Relaxed crystal structures

CaSi2S5 (Cmce), relaxed in r2SCAN:
{"group": "Cmce", "cell": {"a": 28.012, "b": 7.401, "c": 7.682}, "sites": [["Ca", "8d", 0.2175, 0, 0], ["Si", "8d", 0.3492, 0, 0], ["Si", "8d", 0.45, 0, 0], ["S", "8f", 0, 0.1544, 0.3522], ["S", "16g", 0.1, 0.1547, 0.6474], ["S", "16g", 0.1975, 0.1566, 0.3439]]}

CaSi2Se5 (Cmce), relaxed in r2SCAN:
{"group": "Cmce", "cell": {"a": 29.72, "b": 7.698, "c": 8.056}, "sites": [["Ca", "8d", 0.2197, 0, 0], ["Si", "8d", 0.3496, 0, 0], ["Si", "8d", 0.45, 0, 0], ["Se", "8f", 0, 0.1606, 0.3488], ["Se", "16g", 0.1001, 0.1611, 0.6507], ["Se", "16g", 0.1979, 0.1602, 0.3395]]}

CaTe2O5 (P42/nbc), relaxed in r2SCAN:
{"group": "P4_2/nbc", "origin": 2, "cell": {"a": 9.126, "c": 13.334}, "sites": [["Ca", "4a", 0.25, 0.25, 0], ["Ca", "4c", 0.25, 0.25, 0.25], ["Te", "16k", 0.4654, 0.5556, 0.1184], ["O", "16k", 0.665, 0.5914, 0.1341], ["O", "16k", 0.4736, 0.3768, 0.0499], ["O", "8j", 0.4462, 0.4462, 0.25]]}

CaSi2S5 (C2/m), relaxed in r2SCAN:
{"group": "C2/m", "cell": {"a": 14.757, "b": 7.753, "c": 15.482, "beta": 111.21}, "sites": [["Ca", "2a", 0, 0, 0], ["Ca", "2b", 0, 0.5, 0], ["Ca", "4e", 0.25, 0.25, 0], ["Si", "4i", 0.2164, 0, 0.1632], ["Si", "4i", 0.9459, 0, 0.2515], ["Si", "4i", 0.144, 0, 0.3516], ["Si", "4i", 0.9021, 0, 0.4505], ["S", "4h", 0, 0.2102, 0.5], ["S", "4i", 0.8292, 0, 0.3032], ["S", "4i", 0.2162, 0, 0.5], ["S", "8j", 0.0466, 0.2092, 0.297], ["S", "4i", 0.8775, 0, 0.1065], ["S", "4i", 0.2689, 0, 0.3116], ["S", "4i", 0.3435, 0, 0.1292], ["S", "8j", 0.1331, 0.2328, 0.1073]]}

CaSi2S5 (C2/m), relaxed in r2SCAN:
{"group": "C2/m", "cell": {"a": 15.45, "b": 8.193, "c": 13.755, "beta": 95.68}, "sites": [["Ca", "4i", 0.7589, 0, 0.9727], ["Ca", "4g", 0, 0.2626, 0], ["Si", "4i", 0.6213, 0, 0.1659], ["Si", "4i", 0.9239, 0, 0.2416], ["Si", "4i", 0.7859, 0, 0.3559], ["Si", "4i", 0.0681, 0, 0.4437], ["S", "4h", 0, 0.1989, 0.5], ["S", "4i", 0.0612, 0, 0.2873], ["S", "4i", 0.7946, 0, 0.5135], ["S", "8j", 0.8515, 0.1981, 0.2938], ["S", "4i", 0.9202, 0, 0.0883], ["S", "4i", 0.6484, 0, 0.3227], ["S", "4i", 0.485, 0, 0.1438], ["S", "8j", 0.6714, 0.2047, 0.0923]]}

CaTe2O5 (Pbcn), relaxed in r2SCAN:
{"group": "Pbcn", "cell": {"a": 7.443, "b": 11.475, "c": 6.545}, "sites": [["Ca", "4c", 0, 0.057, 0.25], ["Te", "8d", 0.3724, 0.1584, 0.9705], ["O", "8d", 0.1654, 0.0699, 0.9497], ["O", "8d", 0.1962, 0.2145, 0.3144], ["O", "4c", 0.5, 0.0737, 0.75]]}

CaGe2S5 (Cmce), relaxed in r2SCAN:
{"group": "Cmce", "cell": {"a": 29.233, "b": 7.412, "c": 7.659}, "sites": [["Ca", "8d", 0.2194, 0, 0], ["Ge", "8d", 0.3479, 0, 0], ["Ge", "8d", 0.4495, 0, 0], ["S", "8f", 0, 0.1607, 0.3473], ["S", "16g", 0.1011, 0.1597, 0.6538], ["S", "16g", 0.1996, 0.1618, 0.3386]]}

CaSi2Se5 (Cmce), relaxed in HSEsol:
{"group": "Cmce", "cell": {"a": 29.487, "b": 7.618, "c": 7.912}, "sites": [["Ca", "8d", 0.2198, 0, 0], ["Si", "8d", 0.3497, 0, 0], ["Si", "8d", 0.45, 0, 0], ["Se", "8f", 0, 0.162, 0.3473], ["Se", "16g", 0.1001, 0.1608, 0.654], ["Se", "16g", 0.1979, 0.1613, 0.3377]]}

CaSi2Se5 (Pbam), relaxed in r2SCAN:
{"group": "Pbam", "cell": {"a": 7.697, "b": 8.048, "c": 29.732}, "sites": [["Ca", "4e", 0, 0, 0.1201], ["Ca", "4f", 0, 0.5, 0.1803], ["Si", "4f", 0, 0.5, 0.0505], ["Si", "4e", 0, 0, 0.2498], ["Si", "4e", 0, 0, 0.3502], ["Si", "4e", 0, 0, 0.4501], ["Se", "4g", 0.1601, 0.6519, 0], ["Se", "8i", 0.1604, 0.3393, 0.098], ["Se", "8i", 0.1602, 0.1606, 0.2024], ["Se", "8i", 0.1607, 0.8488, 0.3002], ["Se", "8i", 0.161, 0.151, 0.4002], ["Se", "4h", 0.1615, 0.8495, 0.5]]}
